Relaxed surfaces of V6SiC3 (P21/m)

Miller indices refer to the conventional cell with roughly a = 8.7 Å, b = 3.0 Å, c = 8.8 Å, beta = 108.6°. A slab's termination, or an adsorbate's site, needn't be the most stable one. Unless it was free, the lattice is the bulk crystal's, which may come from another functional.

A (10-2) slab (18 C, 6 Si and 36 V atoms), relaxed in r2SCAN:
60
Lattice="2.9855 0 0 0 16.7909 0 0 0 26.0645" pbc="T T F"
Si 2.239 3.903 7.074
V 0.746 11.031 7.508
C 2.239 0.619 7.649
C 2.239 7.239 7.586
V 0.746 5.863 7.749
V 2.239 13.501 7.674
V 0.746 8.536 7.83
V 0.746 1.98 7.859
V 0.746 16.102 7.855
C 2.239 11.676 8.6
C 0.746 14.31 8.706
V 2.239 3.545 9.537
V 2.239 7.364 9.698
V 0.746 12.537 9.698
V 2.239 0.778 9.772
C 0.746 8.726 9.854
C 0.746 2.14 10.037
V 2.239 10.1 10.026
V 2.239 14.955 9.965
Si 0.746 5.45 10.146
Si 2.239 12.995 11.56
C 2.239 16.367 11.59
V 0.746 3.5 11.721
V 0.746 0.944 11.903
V 0.746 8.486 11.899
V 2.239 5.974 12.022
C 2.239 9.843 12.077
V 0.746 14.919 12.096
V 0.746 11.194 12.31
C 2.239 4.13 12.942
C 0.746 6.809 13.122
V 2.239 16.536 13.755
C 0.746 1.096 13.987
V 0.746 4.965 14.043
V 2.239 12.811 13.968
V 2.239 2.453 14.165
V 2.239 9.995 14.161
V 2.239 7.439 14.344
C 0.746 11.363 14.474
Si 0.746 14.735 14.504
Si 2.239 5.489 15.919
V 0.746 0.839 16.039
C 2.239 8.799 16.028
V 0.746 12.775 16.099
C 2.239 2.213 16.211
V 0.746 10.161 16.292
V 0.746 3.575 16.367
V 2.239 15.193 16.367
V 0.746 7.394 16.528
C 2.239 13.42 17.359
C 0.746 16.054 17.465
V 2.239 2.403 18.234
V 2.239 8.959 18.206
V 2.239 11.628 18.21
V 2.239 5.077 18.315
C 0.746 10.321 18.415
V 0.746 14.229 18.39
C 0.746 3.7 18.478
V 2.239 16.699 18.557
Si 0.746 7.036 18.991

A (10-3) slab (24 C, 8 Si and 48 V atoms), relaxed in r2SCAN with the first 34 atoms held:
80
Lattice="2.9855 0 0 0 24.7175 0 0 0 26.4974" pbc="T T F"
V 2.239 11.284 11.056
V 0.746 23.932 11.087
C 0.746 9.793 11.231
C 2.239 0.51 11.541
C 2.239 19.485 11.511
V 2.239 15.06 11.572
Si 2.239 3.763 11.684
Si 0.746 13.101 11.885
V 0.746 1.804 11.996
C 0.746 16.355 12.028
C 0.746 22.097 12.058
C 2.239 7.071 12.338
V 0.746 5.58 12.513
V 2.239 17.65 12.482
V 0.746 20.147 12.714
V 0.746 8.353 12.847
V 0.746 10.886 13.138
V 2.239 22.512 13.359
V 2.239 0.327 13.651
V 2.239 13.25 13.783
V 2.239 3.1 13.985
V 0.746 15.748 14.016
C 0.746 1.609 14.16
C 2.239 11.301 14.44
V 2.239 6.876 14.501
C 2.239 17.043 14.47
Si 2.239 20.296 14.613
Si 0.746 4.917 14.814
V 0.746 18.338 14.925
C 0.746 8.171 14.957
C 0.746 13.913 14.987
C 2.239 23.604 15.267
V 2.239 9.466 15.411
V 0.746 22.114 15.442
V 0.746 1.672 7.766
V 2.239 15.911 7.823
C 0.746 17.212 7.766
V 2.239 4.804 7.9
V 2.239 18.502 8.217
C 2.239 2.839 8.443
V 0.746 7.35 8.545
C 2.239 8.681 8.599
Si 2.239 12 8.61
Si 0.746 20.995 8.618
V 2.239 23.181 8.788
C 0.746 24.535 8.995
C 0.746 5.415 9.059
V 0.746 9.984 9.066
V 0.746 13.814 9.487
V 2.239 1.075 9.626
C 2.239 15.235 9.623
V 0.746 3.492 9.711
V 0.746 16.601 9.9
V 0.746 19.076 10.27
V 2.239 5.886 10.425
V 2.239 8.496 10.719
V 2.239 21.482 10.766
V 0.746 11.916 15.731
V 0.746 0.184 15.779
V 0.746 2.794 16.073
V 2.239 14.322 16.227
V 2.239 16.796 16.598
V 2.239 5.188 16.787
V 0.746 7.605 16.872
C 0.746 18.163 16.874
V 2.239 19.584 17.01
C 2.239 3.266 17.438
V 2.239 23.414 17.431
C 2.239 8.863 17.503
V 0.746 10.217 17.71
C 0.746 -0.001 17.899
Si 2.239 12.403 17.879
Si 0.746 21.398 17.887
V 2.239 1.33 17.953
C 0.746 5.841 18.055
V 0.746 14.895 18.28
V 0.746 3.876 18.598
V 2.239 7.008 18.731
C 2.239 16.185 18.731
V 0.746 17.487 18.675

A (10-1) slab (12 C, 4 Si and 24 V atoms), relaxed in r2SCAN:
40
Lattice="2.9855 0 0 0 10.1996 0 0 0 27.8944" pbc="T T F"
V 0.746 2.443 7.382
C 2.239 1.116 7.581
Si 0.746 6.362 7.633
V 2.239 4.435 8.15
V 0.746 10.157 8.314
C 0.746 3.419 9.242
V 2.239 7.65 9.161
V 2.239 2.039 9.517
C 0.746 8.872 9.844
V 0.746 5.371 10.066
V 2.239 9.974 10.704
C 2.239 6.478 10.843
V 0.746 3.168 11.371
V 0.746 7.696 11.479
C 2.239 1.788 11.649
V 0.746 0.665 12.646
V 2.239 5.522 12.757
Si 2.239 8.891 12.988
C 0.746 4.211 13.175
V 2.239 2.878 13.527
V 0.746 7.487 14.367
C 2.239 6.154 14.719
Si 0.746 1.473 14.907
V 0.746 4.843 15.137
V 2.239 9.7 15.248
C 0.746 8.577 16.245
V 2.239 2.669 16.415
V 2.239 7.197 16.523
C 0.746 3.887 17.051
V 0.746 0.391 17.191
V 2.239 4.993 17.828
C 2.239 1.492 18.05
V 0.746 8.326 18.378
V 0.746 2.715 18.733
C 2.239 6.945 18.652
V 2.239 0.207 19.58
V 0.746 5.93 19.744
Si 2.239 4.003 20.261
C 0.746 9.249 20.313
V 2.239 7.922 20.512
